Relaxed structures from a DFT study of these cases:
- methoxo(methyl)bis(methylcyclopentadienyl)hafnium adsorbed on a full inhibitor layer of butanethiol (bound by BuSH + OH* → C4H9S* + H2O; 3.3 per nm²) on amorphous HfO2 with 6.7 OH per nm²
- the reaction [C4H9S]* + Hf(MeCp)2Me(OMe) → Me* + [C4H9S]Hf(MeCp)2(OMe) (Hf(MeCp)2Me(OMe) = methoxo(methyl)bis(methylcyclopentadienyl)hafnium) at a full inhibitor layer of butanethiol (bound by BuSH + OH* → C4H9S* + H2O; 3.3 per nm²) on amorphous HfO2 with 6.7 OH per nm²
- the reaction O-H* + Hf(MeCp)2Me(OMe) → O-Hf(MeCp)2Me* + MeOH (Hf(MeCp)2Me(OMe) = methoxo(methyl)bis(methylcyclopentadienyl)hafnium) at a full inhibitor layer of butanethiol (bound by BuSH + OH* → C4H9S* + H2O; 3.3 per nm²) on amorphous HfO2 with 6.7 OH per nm²
- the reaction O-H* + Hf(MeCp)2Me(OMe) → O-Hf(MeCp)2(OMe)* + CH4 (Hf(MeCp)2Me(OMe) = methoxo(methyl)bis(methylcyclopentadienyl)hafnium) at a full inhibitor layer of butanethiol (bound by BuSH + OH* → C4H9S* + H2O; 3.3 per nm²) on amorphous HfO2 with 6.7 OH per nm²
- methoxo(methyl)bis(methylcyclopentadienyl)hafnium adsorbed on a full inhibitor layer of butanethiol (bound by BuSH + OH* → C4H9S* + H2O; 3.3 per nm²), less one molecule per cell, on amorphous HfO2 with 6.7 OH per nm²
- the reaction O-H* + Hf(MeCp)2Me(OMe) → O-Hf(MeCp)2Me* + MeOH (Hf(MeCp)2Me(OMe) = methoxo(methyl)bis(methylcyclopentadienyl)hafnium) at a full inhibitor layer of butanethiol (bound by BuSH + OH* → C4H9S* + H2O; 3.3 per nm²), less one molecule per cell, on amorphous HfO2 with 6.7 OH per nm²
- the reaction O-H* + Hf(MeCp)2Me(OMe) → O-Hf(MeCp)2(OMe)* + CH4 (Hf(MeCp)2Me(OMe) = methoxo(methyl)bis(methylcyclopentadienyl)hafnium) at a full inhibitor layer of butanethiol (bound by BuSH + OH* → C4H9S* + H2O; 3.3 per nm²), less one molecule per cell, on amorphous HfO2 with 6.7 OH per nm²
- the reaction [C4H9S]* + Hf(MeCp)2Me(OMe) → Me* + [C4H9S]Hf(MeCp)2(OMe) (Hf(MeCp)2Me(OMe) = methoxo(methyl)bis(methylcyclopentadienyl)hafnium) at a full inhibitor layer of butanethiol (bound by BuSH + OH* → C4H9S* + H2O; 3.3 per nm²), less one molecule per cell, on amorphous HfO2 with 6.7 OH per nm²

They can include metastable forms and reference structures, such as a clean host or a free molecule. Learned potentials proposed many of the starting structures, and made any amorphous part.

A slab (C9H32Hf28O60S2), relaxed in r2SCAN+rVV10 with the first 49 atoms held:
131
Lattice="11.0452 0 0 -0.3012 10.8186 0 0 0 32.5" pbc="T T F"
H 3.936 6.808 6
O 4.147 7.473 6.655
H 0.503 1.544 7.021
H 2.618 3.776 7.005
O 1.034 0.885 7.479
O 1.971 3.436 7.627
H 6.892 8.544 7.691
O 1.544 9.102 7.869
O 9.528 8.735 8.066
Hf 3.057 7.979 8.209
H 4.377 10.627 8.22
O 2.018 6.307 8.3
O 4.565 9.685 8.312
O 6.901 8.257 8.61
Hf -0.088 9.996 8.559
O 10.165 4.413 8.75
Hf 2.333 1.742 8.914
O 4.261 1.958 8.916
Hf 1.026 4.792 8.981
H 6.879 6.044 8.958
O 9.872 0.572 9.287
O 6.962 5.309 9.578
O 7.571 2.533 9.751
Hf 8.725 8.243 9.782
O 1.72 0.124 9.932
Hf 5.617 9.168 10.042
O 1.548 3.061 10.13
Hf 8.717 4.309 10.109
O 3.958 7.954 10.117
Hf 5.618 2.347 10.356
O 9.403 6.454 10.389
O 10.53 9.066 10.431
O 5.564 0.263 10.567
Hf 8.797 1.012 10.78
O 7.66 9.826 10.836
O 0.983 5.385 10.872
O 5.046 4.194 10.951
O 6.887 7.56 10.973
O 9.74 2.813 11.216
Hf 6.206 5.764 11.69
O 1.466 8.172 11.661
Hf 0.733 10.249 11.7
Hf -0.152 6.857 11.828
Hf 0.517 3.438 11.92
O 7.726 4.499 11.956
O 4.279 2.079 12.061
O 6.846 1.814 12.203
Hf 3.387 7.977 12.179
O 5.192 9.052 12.168
O 9.968 0.185 12.258
O 1.006 1.498 12.357
O 4.191 6.154 12.369
O 10.284 5.041 12.612
O 2.806 10.198 12.579
Hf 5.115 0.309 12.685
Hf 7.385 8.741 12.729
Hf 4.043 3.959 12.806
O 9.39 8.111 12.82
O 2.059 4.125 13.163
O 6.814 6.876 13.388
O 6.669 10.462 13.521
Hf 7.397 3.167 13.594
O 5.798 4.4 13.598
O 0.432 9.902 13.718
O 0.384 6.852 13.935
Hf 10.785 1.071 13.995
O -0.024 3.154 14.219
O 2.995 8.098 14.244
O 8.852 1.787 14.29
O 4.431 0.157 14.65
O 3.83 2.792 14.562
Hf 10.289 5.142 14.603
O 8.283 4.731 14.818
Hf 10.157 8.588 14.775
Hf 2.232 10.081 14.754
O 7.841 8.686 14.927
O 6.483 1.921 15.043
O 1.563 1.198 15.073
Hf 1.932 3.348 15.097
Hf 7.889 0.23 15.153
Hf 7.468 6.613 15.187
H 5.119 5.994 15.261
O 9.574 10.511 15.344
O 3.288 5.234 15.402
Hf 1.956 6.807 15.42
O 9.473 6.82 15.648
O 0.814 5.004 15.848
O 0.919 8.609 15.84
Hf 4.691 1.722 16.002
O 5.686 6.184 16.044
O 2.998 2.924 16.916
H 6.397 3.597 17.01
O 5.449 3.452 17.086
O 2.956 6.958 17.236
S 3.088 10.526 17.231
S 6.792 0.404 17.413
Hf 4.129 5.092 17.356
H 1.173 0.589 17.478
H 2.65 2.891 17.82
H 2.993 7.751 17.782
H 5.562 9.046 17.876
H 7.335 9.054 17.976
H 0.941 8.931 18.134
C 1.884 0.148 18.181
C 6.427 9.591 18.261
H 6.433 6.49 18.54
H 9.989 10.335 18.548
H 2.163 0.907 18.917
O 2.982 4.504 18.869
C 5.482 6.075 18.898
C 0.982 9.745 18.861
H 9.981 7.927 19.255
H 4.965 6.902 19.407
C 10.614 9.993 19.382
H 2.882 4.971 19.699
H 5.728 5.348 19.682
H 1.631 9.422 19.683
H 5.201 0.505 19.823
C 6.358 9.743 19.772
C 10.017 8.732 19.994
H 4.222 9.718 19.972
H 7.204 10.351 20.11
H 10.617 10.804 20.118
H 6.488 8.744 20.206
C 5.06 10.347 20.29
H 9.004 8.896 20.361
H 10.621 8.38 20.833
C 5.063 10.49 21.805
H 6.178 0.321 22.135
H 4.429 0.1 22.17
H 5.198 9.521 22.291

A molecule (C17H26HfOS), relaxed in r2SCAN+rVV10:
46
C17H26HfOS
C -3.46 2.5 -0.392
C -2.997 1.263 -1.148
C -1.66 1.479 -1.845
C -1.167 0.272 -2.632
S -0.862 -1.231 -1.632
H -4.408 2.329 0.121
H -2.723 2.795 0.359
H -3.596 3.348 -1.068
H -3.751 0.974 -1.89
H -2.902 0.415 -0.465
H -1.747 2.327 -2.538
H -0.914 1.758 -1.093
H -0.26 0.516 -3.189
H -1.921 -0.024 -3.366
Hf 0.94 -0.794 0.034
C 3.293 0.083 0.037
C 2.513 1.224 -0.26
C 2.356 2.441 0.585
C 1.893 0.992 -1.506
C 2.332 -0.263 -2.008
C 3.206 -0.821 -1.06
H 3.897 -0.047 0.923
H 3.08 3.206 0.292
H 2.514 2.216 1.64
H 1.356 2.862 0.477
H 1.217 1.674 -1.997
H 2.026 -0.716 -2.938
H 3.713 -1.769 -1.141
C 0.798 -2.068 2.195
C -0.304 -2.526 1.439
C -1.753 -2.375 1.77
C 0.224 -3.207 0.31
C 1.633 -3.174 0.376
C 1.993 -2.456 1.542
H 0.735 -1.49 3.107
H -1.9 -1.671 2.589
H -2.175 -3.335 2.078
H -2.318 -2.024 0.905
H -0.361 -3.67 -0.469
H 2.309 -3.617 -0.338
H 2.997 -2.259 1.886
C -0.796 0.982 2.093
O 0.081 0.594 1.087
H -1.838 0.825 1.787
H -0.665 2.046 2.324
H -0.628 0.415 3.018
